Relaxed structures: In0.3125Al0.1875Ga0.5As/Al0.25Ga0.75As on GaAs(001)

Each layer is strained to the substrate's lattice, and an alloy is one quasirandom cell.

Bulk In0.3125Al0.1875Ga0.5As, strained in its (001) plane (3 Al, 16 As, 8 Ga and 5 In atoms), relaxed in r2SCAN+rVV10:
32
Lattice="7.9917 0 0 0 7.9917 0 0 0 11.8405" pbc="T T T"
Ga 4.005 0.022 0.774
In 7.979 0.024 0.763
Ga 4.007 3.979 0.766
Ga 7.982 3.974 0.76
As 2.001 3.994 2.174
As 5.994 3.986 2.19
As 2.098 0 2.28
As 5.888 0.008 2.3
Ga 2.036 2.03 3.645
Ga 5.961 2.032 3.64
Ga 2.036 5.959 3.65
Al 5.963 5.96 3.649
As 7.982 1.997 4.978
As -0.001 5.994 5
As 4.011 2.095 5.096
As 4.003 5.889 5.118
In 4.019 0.011 6.64
In 7.968 0.015 6.635
Ga 4.008 3.977 6.632
In 7.965 3.981 6.631
As 2.095 3.906 8.112
As 1.996 0.099 8.233
As 5.881 3.996 8.202
As 5.994 7.983 8.328
Ga 2.039 2.041 9.673
Al 5.965 2.03 9.667
In 2.031 5.961 9.677
Al 5.954 5.955 9.679
As 0.005 2.106 11.038
As 7.894 5.889 11.129
As 4.003 2.002 11.152
As 4.088 5.997 11.241

A superlattice of the two layers (11 Al, 48 As, 31 Ga and 6 In atoms), relaxed in r2SCAN:
96
Lattice="7.9917 0 0 0 7.9917 0 0 0 34.7328" pbc="T T T"
Ga 0.001 3.997 0.749
Ga 3.997 3.998 0.75
Ga 3.995 7.99 0.763
In 7.991 7.989 0.803
As 2.003 3.999 2.186
As 5.992 4.014 2.172
As 2.112 7.988 2.309
As 5.876 7.982 2.299
Ga 5.958 2.041 3.622
Ga 2.038 2.035 3.663
Ga 2.041 5.957 3.677
Al 5.963 5.961 3.67
As 7.973 2.002 4.986
As 7.991 5.995 5.025
As 4.02 2.099 5.109
As 4.008 5.888 5.148
In 4.022 0.016 6.666
In 7.964 0.022 6.66
Ga 4.012 3.975 6.659
In 7.961 3.98 6.659
As 2.097 3.906 8.141
As 5.879 3.996 8.237
As 1.996 0.104 8.264
As 5.993 7.984 8.366
Ga 2.044 2.045 9.714
Al 5.963 2.032 9.706
In 2.036 5.962 9.715
Al 5.951 5.953 9.721
As 0.004 2.116 11.073
As 4.006 2.005 11.204
As 7.893 5.875 11.169
As 4.09 5.996 11.298
In 7.976 0.026 12.618
Ga 4.009 0.026 12.678
Ga 4.01 3.977 12.676
Ga 7.979 3.969 12.661
As 1.997 3.99 14.083
As 5.996 3.973 14.114
As 2.073 0.003 14.155
As 5.915 0.016 14.189
Ga 2.012 2.014 15.546
Ga 2.013 5.975 15.539
Al 5.984 5.973 15.542
Ga 5.983 2.014 15.578
As 0.009 1.997 16.969
As 3.989 2.015 16.996
As 0.001 5.991 16.95
As 3.999 5.974 16.979
Ga 0.004 3.997 18.388
Ga 3.992 3.998 18.418
Al 0.007 7.985 18.38
Ga 3.994 7.987 18.392
As 1.991 3.997 19.829
As 6 3.996 19.82
As 1.994 7.988 19.814
As 6 7.989 19.806
Al 1.997 1.993 21.234
Ga 5.995 1.995 21.239
Al 1.997 5.996 21.238
Ga 5.995 5.995 21.241
As 0.003 1.995 22.658
As 3.994 1.997 22.656
As 0.001 5.995 22.659
As 3.995 5.993 22.656
Ga 3.999 3.996 24.079
Ga 7.989 3.996 24.08
Ga 3.999 7.99 24.08
Ga 7.988 7.99 24.08
As 1.996 0.002 25.498
As 5.995 -0.001 25.501
As 1.999 3.993 25.5
As 5.994 3.995 25.503
Al 1.993 1.997 26.92
Ga 5.995 1.996 26.921
Ga 1.995 5.994 26.916
Ga 5.996 5.994 26.919
As 0 1.993 28.346
As 3.994 1.99 28.333
As 3.996 6 28.334
As 7.99 5.998 28.347
Ga 3.998 3.995 29.736
Al -0.001 0.001 29.775
Ga 4 0 29.77
Ga 7.99 3.996 29.764
As 1.998 0.001 31.197
As 2.017 3.994 31.168
As 5.975 3.996 31.171
As 5.994 7.99 31.201
Al 2.014 2.011 32.602
Ga 5.975 2.012 32.612
Al 2.014 5.98 32.597
Ga 5.974 5.979 32.612
As 0.004 2.077 33.986
As 0.005 5.914 33.981
As 3.99 1.996 34.061
As 3.988 5.996 34.056
